Relaxed point defects in ZnMgS2 (Pna21)

Each is one defect in a periodic cell, named by the atoms that it adds and removes. Nearby atoms may have rearranged, and its site needn't be the most stable one. Unless it was free, the lattice is the bulk crystal's, which may come from another functional.

One Zn vacancy (Mg16S32Zn15), relaxed in r2SCAN+rVV10:
63
Lattice="-6.7506 -7.8166 6.3432 0 -15.6332 12.6864 13.5013 15.6332 0" pbc="T T T"
S 13.311 15.253 0.162
S 3.845 2.97 2.344
S 10.586 10.74 2.307
Zn 6.208 6.87 2.486
Mg 2.739 0.87 2.867
Mg 9.555 8.754 3.308
Zn -0.666 -1.218 3.356
S 2.743 1.082 5.397
S 2.87 -2.921 5.525
S 9.614 4.861 5.526
S -0.589 -4.964 5.643
S -3.953 -6.808 5.689
S -0.519 -0.922 5.651
S 6.17 3.028 5.66
Zn 0.573 -6.859 6.345
Zn -2.834 -4.953 6.327
Mg 0.612 -2.993 6.338
Mg 3.955 -0.884 6.278
Zn 3.91 2.935 6.303
Mg 10.779 6.881 6.279
Zn 7.28 1.074 6.354
Mg 7.394 5.018 6.544
S 10.668 2.964 8.65
S -2.746 -8.934 8.734
S 0.461 -6.892 8.684
S 3.773 -4.842 8.663
S 3.986 -1.021 8.74
S 7.257 0.876 8.681
S 0.605 -2.889 8.818
S -6.152 -10.834 8.954
Zn -0.537 -8.827 9.512
Zn 2.865 -2.892 9.541
Zn 6.205 -1.037 9.503
Mg 9.534 1.001 9.525
Zn -3.885 -10.796 9.55
Mg 2.722 -6.846 9.557
Mg -0.637 -4.893 9.553
Mg 6.094 2.816 9.552
S 6.162 -4.955 11.725
S -0.49 -8.658 11.842
S 6.323 -0.964 11.83
S 2.859 -10.839 11.868
S 9.75 -2.864 11.894
S -3.948 -14.586 11.969
S -0.619 -12.715 12.043
S 2.754 -6.733 11.982
Mg 0.547 -10.739 12.644
Mg 3.867 -8.788 12.643
Zn 7.337 -6.746 12.622
Zn 3.985 -4.857 12.643
Mg 7.397 -2.992 12.614
Zn -2.799 -12.64 12.65
Mg 10.81 -0.838 12.885
S 0.274 -15.13 14.73
S 7.301 -6.81 14.98
S -6.18 -18.556 15.077
S 0.636 -10.736 15.11
S 3.952 -8.844 15.122
S -2.865 -16.721 15.294
Mg -0.641 -12.778 15.527
Zn -4.005 -18.665 15.888
Zn 2.832 -10.774 15.908
Mg 6.141 -4.865 16.002
